CaInGaTe2S2 (P1)

This crystal was modelled from ZnInGaTe4 (I-4; itself a constructed crystal) by replacing 50% of the Te by S in an ordered pattern, then replacing Zn by Ca.

We optimised the atoms and lattice with plane-wave r2SCAN in our DFT code. We then ran the hybrid HSE06 (our DFT code) on the result. For comparison we relaxed it with PBEsol (our DFT code).

Computing times, on virtual CPUs of a shared Intel Xeon server
Method | k-points | One run
r2SCAN (our DFT code) | 5×5×6 | 3.2 min on 2 CPUs
PBEsol (our DFT code) | 5×5×6 | 4 min on 1 CPU
TASK (GPAW) | 5×5×6 | not given
HSE06 (our DFT code) | 3×3×4 | 4 min on 1 CPU
PBE0 (our DFT code) | 3×3×4 | 4.5 min on 1 CPU
One run is the wall time to compute the 7-atom cell from scratch, at fixed geometry with those k-points, plus any analysis of its bands, orbitals and charges, which differs between methods.

The cell's proportions changed by 65% as it relaxed. A machine-learned potential finds that this structure, once disturbed, distorts and gains at least 5 meV per atom. Spin-orbit coupling is left out of the properties listed below, though the crystal holds Te. The formation energy's elemental references include the S8 molecule.

The crystal is triclinic (P1). Its primitive cell in POSCAR format:
CaInGaTe2S2
1.0
-3.1652 3.2868 4.4914
3.5386 -3.4881 4.6925
3.2209 3.5429 -4.5238
Ca Ga In Te S
1 1 1 2 2
Direct
0.9462 0.9986 0.951
0.5297 0.4997 0.029
0.2412 0.7272 0.4731
0.4487 0.8705 0.0182
0.1329 0.146 0.5755
0.8679 0.42 0.0187
0.5834 0.588 0.4345

In has 2 S at 2.47 to 2.49 and 2 Te at 2.79 Å; Ga has 2 S at 2.27 to 2.28 and 2 Te at 2.62 to 2.63 Å.

At 0 K, r2SCAN finds no imaginary vibration at the zone centre.

Band gap (eV): r2SCAN gives 2.43, HSE06 gives 2.82, PBEsol gives 1.73
Formation energy (eV/atom): r2SCAN gives −0.997, PBEsol gives −0.806
Volume per atom (Å³): r2SCAN gives 30.25, PBEsol gives 28.56
Mean static permittivity: r2SCAN gives 11.5, PBEsol gives 12.8
Bulk modulus (GPa): PBEsol gives 22
Harmonic-mean electron mass (m_e): PBEsol gives 0.282

In r2SCAN the gap is indirect; the valence edge is mainly Te p.